Relaxed point defects in Cs2Sr3Cl8 (C2/m)

Each is one defect in a periodic cell, named by the atoms that it adds and removes. Nearby atoms may have rearranged, and its site needn't be the most stable one. Unless it was free, the lattice is the bulk crystal's, which may come from another functional.

One interstitial Ag atom (AgCl32Cs8Sr12, net moment 1 μB), relaxed in r2SCAN+rVV10 with the lattice free:
53
Lattice="2.4386 -8.7738 -7.0899 2.5538 8.809 -7.0928 21.1688 0.1419 -14.2296" pbc="T T T"
Cl 23.122 0.137 -24.388
Ag 20.32 -0.121 -23.382
Sr 23.399 0.025 -21.401
Cl 21.884 6.975 -20.641
Cl 21.728 -6.597 -20.524
Cl 21.614 2.035 -20.443
Cl 21.709 -2.01 -20.322
Cs 18.793 0.02 -19.956
Cl 16.093 -4.291 -18.422
Cl 16.139 4.449 -18.422
Sr 14.299 -2.051 -17.655
Cl 16.237 0.057 -17.655
Sr 14.345 2.207 -17.672
Cl 20.596 4.542 -17.614
Cl 20.548 -4.224 -17.377
Cl 12.449 0.1 -17.45
Cl 20.686 0.153 -17.027
Cs 17.966 4.613 -15.439
Cs 17.873 -4.36 -15.333
Cs 9.847 0.087 -15.312
Cl 15.007 -6.408 -15.052
Cl 14.99 6.551 -15.062
Cl 14.98 -2.478 -14.9
Cl 15.066 2.682 -14.939
Sr 13.059 -4.464 -14.199
Sr 13.075 4.586 -14.212
Sr 5.054 0.107 -14.135
Cl 11.074 -2.519 -13.497
Cl 11.118 2.63 -13.472
Cl 11.157 -6.43 -13.376
Cs 16.472 0.104 -13.336
Cl 11.136 6.49 -13.333
Cs 8.212 -4.508 -13.114
Cs 8.196 4.534 -12.954
Cl 5.56 0.038 -11.278
Cl 13.671 0.034 -11.295
Cl 5.672 -4.408 -10.859
Sr 11.759 -2.089 -10.751
Sr 3.783 -2.284 -10.717
Sr 11.836 2.208 -10.732
Sr 3.76 2.302 -10.591
Cl 5.748 4.354 -10.559
Cl 9.934 0.091 -10.519
Cl 9.973 -4.321 -10.004
Cl 10.06 4.435 -9.973
Cs 7.266 0.02 -8.281
Cl 4.32 -1.954 -7.925
Cl 4.441 -6.757 -7.833
Cl 4.265 1.829 -7.813
Cl 4.59 6.933 -7.719
Cl 3.047 -0.046 -4.271
Sr 1.325 2.255 -3.528
Sr 1.322 -2.282 -3.371

One interstitial H atom (Cl40Cs10HSr15, net moment 1 μB), relaxed in r2SCAN+rVV10 with the lattice free:
66
Lattice="0 -8.8027 0 10.6244 22.0069 -7.053 8.7772 0 21.1336" pbc="T T T"
Sr 10.607 13.206 -7.029
H 10.6 17.607 -7.018
Cl 11.156 13.206 -4.163
Cl 11.256 17.607 -3.691
Sr 9.358 10.929 -3.508
Sr 9.358 15.483 -3.508
Cl 7.461 8.805 -3.324
Cl 7.559 13.206 -2.851
Cs 4.839 0.002 -1.145
Cs 12.956 13.206 -1.14
Cl 1.94 -1.939 -0.737
Cl 1.94 1.943 -0.737
Cl 10.056 11.258 -0.743
Cl 10.056 15.154 -0.743
Sr 8.104 4.403 0.018
Cl 6.151 2.457 0.779
Cl 6.151 6.349 0.779
Cs 3.252 4.403 1.181
Cs 11.388 17.607 1.173
Cl 8.657 4.403 2.884
Cl 8.754 8.805 3.336
Sr 6.859 2.126 3.542
Sr 6.859 6.68 3.542
Sr 14.991 15.331 3.538
Sr 14.991 19.884 3.538
Cl 4.964 0.002 3.747
Cl 13.096 13.206 3.735
Cl 5.062 4.403 4.2
Cl 13.193 17.607 4.195
Cs 10.465 4.403 5.903
Cl 7.568 2.456 6.305
Cl 7.568 6.35 6.305
Cl 15.696 15.661 6.302
Cl 15.696 19.554 6.302
Sr 5.615 -4.4 7.067
Sr 13.744 8.805 7.063
Cl 3.663 -6.346 7.827
Cl 3.663 -2.453 7.827
Cl 11.791 6.857 7.823
Cl 11.791 10.752 7.823
Cs 8.893 8.805 8.224
Cl 6.165 -4.4 9.934
Cl 14.295 8.805 9.93
Cl 6.262 0.002 10.393
Cl 14.393 13.206 10.387
Sr 12.497 6.528 10.587
Sr 12.497 11.081 10.587
Cl 10.602 4.403 10.788
Cl 10.699 8.805 11.244
Cs 7.97 -4.4 12.954
Cs 16.103 8.805 12.954
Cl 13.202 6.858 13.351
Cl 13.202 10.751 13.351
Sr 11.249 0.002 14.111
Cl 9.297 -1.946 14.873
Cl 9.297 1.949 14.873
Cl 17.425 11.266 14.864
Cl 17.425 15.146 14.864
Cs 6.399 0.002 15.272
Cs 14.524 13.206 15.269
Cl 11.799 0.002 16.977
Cl 11.896 4.403 17.439
Sr 10.001 -2.275 17.636
Sr 10.001 2.279 17.636
Cl 8.105 -4.4 17.835
Cl 8.204 0.002 18.293

One interstitial Cu atom (Cl40Cs10CuSr15), relaxed in r2SCAN+rVV10 with the lattice free:
66
Lattice="0.0001 -8.8109 0 10.5264 22.0275 -7.1386 8.6089 0.0001 21.2644" pbc="T T T"
Cl 10.932 13.216 -4.26
Cl 10.967 17.622 -3.849
Sr 9.136 10.967 -3.58
Sr 9.136 15.465 -3.58
Cl 7.155 8.811 -3.258
Cl 7.369 13.216 -2.847
Cs 12.831 13.216 -1.249
Cs 4.61 0 -0.852
Cl 9.936 11.25 -0.838
Cl 9.936 15.182 -0.838
Cl 1.744 -1.969 -0.679
Cl 1.744 1.968 -0.679
Sr 8.034 4.405 0.001
Cl 6.069 2.495 0.783
Cl 6.069 6.315 0.783
Cs 11.279 17.622 1.118
Cs 3.153 -4.406 1.19
Cl 8.577 4.405 2.865
Cl 8.651 8.811 3.276
Sr 6.778 2.131 3.538
Sr 6.778 6.679 3.538
Cl 4.865 0 3.624
Cl 12.99 13.216 3.658
Cl 13.096 17.622 4.113
Cl 4.98 4.405 4.213
Cs 10.388 4.405 5.869
Cl 15.647 15.692 6.203
Cl 15.647 19.551 6.203
Cl 7.493 2.437 6.29
Cl 7.493 6.373 6.29
Sr 13.683 17.622 6.979
Sr 5.578 4.405 7.084
Cl 11.675 6.908 7.679
Cl 11.675 10.714 7.679
Cl 3.631 -6.365 7.831
Cl 3.631 -2.447 7.831
Cs 8.827 8.811 8.247
Cl 14.168 8.811 9.839
Cl 6.155 -4.406 9.937
Cl 14.219 13.216 10.001
Cl 6.243 0 10.424
Sr 12.357 6.524 10.439
Sr 12.357 11.097 10.439
Sr 4.359 -6.682 10.601
Sr 4.359 -2.129 10.601
Cl 10.434 4.405 10.565
Cl 10.652 8.811 11.304
Cs 15.876 8.811 12.914
Cs 8.055 4.405 13.01
Cl 13.123 6.702 13.165
Cl 13.123 10.92 13.165
Sr 18.926 13.216 14.124
Sr 11.483 8.811 14.199
Cl 9.464 -1.941 14.96
Cl 9.464 1.941 14.96
Cl 17.013 11.269 14.952
Cl 17.013 15.164 14.952
Cs 6.489 0 15.179
Cs 14.122 4.405 15.411
Cu 13.997 8.811 16.478
Cl 11.712 0 17.277
Cl 7.928 -4.406 17.776
Sr 9.832 -2.291 17.771
Sr 9.832 2.291 17.771
Cl 11.743 4.405 17.836
Cl 8.031 0 18.352

One interstitial Ni atom (Cl40Cs10NiSr15), relaxed in r2SCAN+rVV10 with the lattice free:
66
Lattice="-0.0024 8.8176 -0.001 -10.6438 22.045 6.9681 8.9109 -0.0046 21.0742" pbc="T T T"
Sr -0.04 8.638 0.028
Cl 0.47 8.74 2.895
Cl 0.552 4.609 3.25
Sr -1.181 11.164 3.361
Cl -3.225 13.131 3.608
Sr -1.49 6.584 3.664
Cl -3.089 9.049 4.139
Cs -5.86 21.896 5.729
Cs 2.435 8.689 5.812
Cl -0.343 10.798 6.099
Cl -8.735 19.934 6.194
Cl -8.721 23.837 6.265
Cl -0.495 6.767 6.414
Sr -2.484 9.175 6.986
Ni -2.488 15.257 6.984
Cl -4.478 15.584 7.558
Cl -4.625 19.617 7.873
Cs 0.891 4.264 8.241
Cs -7.407 26.328 8.159
Cl -1.879 17.864 9.832
Sr -3.477 15.399 10.306
Cl -1.742 13.13 10.364
Sr -3.787 19.979 10.612
Cl 2.606 8.692 10.716
Cl -5.519 22.24 10.724
Cl -5.438 17.554 11.075
Cl 2.723 4.333 11.172
Cs -0.057 17.687 12.853
Cl -2.866 15.665 13.109
Cl 5.246 6.314 13.215
Cl 5.194 2.404 13.303
Cl -3.055 19.533 13.342
Sr -4.931 26.269 13.941
Sr 3.279 4.412 14.027
Cl 1.326 15.199 14.739
Cl -6.88 24.341 14.745
Cl -6.888 28.244 14.671
Cl 1.302 11.298 14.755
Cs -1.596 13.237 15.081
Cl -4.359 26.318 16.804
Cl 3.782 13.241 16.9
Cl -4.247 21.971 17.235
Cl 3.869 8.83 17.382
Sr -6.119 28.638 17.414
Sr 1.971 10.958 17.521
Sr 1.971 15.517 17.521
Sr -6.159 24.066 17.515
Cl 0.074 17.645 17.659
Cl 0.161 13.241 18.143
Cs -2.545 26.378 19.824
Cs 5.539 13.234 19.961
Cl 2.641 11.296 20.287
Cl 2.618 15.199 20.303
Sr 0.664 22.046 21.015
Cl 7 10.717 21.704
Cl -1.252 20.04 21.741
Cl -1.3 23.951 21.828
Cl 6.809 6.846 21.934
Cs 4.001 8.87 22.191
Cs -4.155 21.971 22.186
Cl 1.221 21.968 23.871
Cl 1.337 17.514 24.327
Sr -0.543 19.657 24.497
Sr -0.58 24.229 24.596
Cl -2.453 26.376 24.776
Cl -2.342 21.91 25.208

One interstitial S atom (Cl40Cs10SSr15), relaxed in r2SCAN+rVV10 with the lattice free:
66
Lattice="0.0019 8.8216 0.0005 -10.6624 22.0523 7.0362 8.7983 0.0031 21.058" pbc="T T T"
Cl 0.59 8.821 2.919
Cl 0.685 4.408 3.443
Sr -1.213 6.539 3.549
Sr -1.215 11.102 3.55
Cl -3.11 13.233 3.674
Cl -3.021 8.82 4.16
Cs -5.749 22.052 5.828
Cs 2.348 8.824 5.95
Cl -0.572 6.879 6.323
Cl -0.575 10.763 6.325
Cl -8.627 20.105 6.296
Cl -8.626 23.998 6.293
Sr -2.544 17.641 7.046
Sr -10.559 22.052 7.076
Cl -4.504 15.697 7.804
Cl -4.506 19.584 7.803
Cs 0.784 4.41 8.199
Cs -7.402 17.639 8.265
Cl -1.99 17.642 9.909
Cl -1.891 13.23 10.331
Sr 4.383 2.132 10.582
Sr 4.384 6.694 10.581
Sr -3.781 15.358 10.567
Sr -3.781 19.926 10.565
Cl 2.488 8.825 10.757
Cl -5.668 22.053 10.817
Cl 2.576 4.414 11.225
Cl -5.566 17.642 11.238
Cs -0.155 17.643 12.91
Cl -3.052 15.698 13.324
Cl -3.052 19.586 13.323
Cl 5.049 2.462 13.354
Cl 5.049 6.366 13.353
Sr 3.099 13.236 14.098
Sr -5.001 26.464 14.103
Cl 1.161 11.267 14.861
Cl 1.157 15.198 14.865
Cl -6.966 24.526 14.852
Cl -6.967 28.403 14.852
Cs -1.75 13.23 15.236
Cs 6.318 8.824 15.319
Cl 3.653 13.233 16.968
Cl -4.477 26.465 16.977
Cl -4.393 22.054 17.396
Cl 3.756 8.817 17.546
Sr 1.856 10.949 17.63
Sr 1.852 15.512 17.636
Cl -0.03 17.644 17.893
Cl 0.05 13.228 18.228
Cs 5.483 13.234 19.97
Cs -2.706 26.465 20.026
Cl 2.544 11.304 20.391
Cl 2.539 15.156 20.396
Sr 0.536 22.047 21.092
Cl 6.964 6.846 21.819
Cl 6.96 10.799 21.82
Cl -1.496 20.195 21.872
Cl -1.489 23.91 21.867
Cs 4.118 8.819 22.118
Cl 0.755 17.65 22.759
Cl 1.18 22.048 23.922
Sr -0.594 19.767 24.596
Sr -0.59 24.334 24.59
S 1.54 17.639 24.695
Cl -2.468 26.46 24.877
Cl -2.367 22.053 25.291
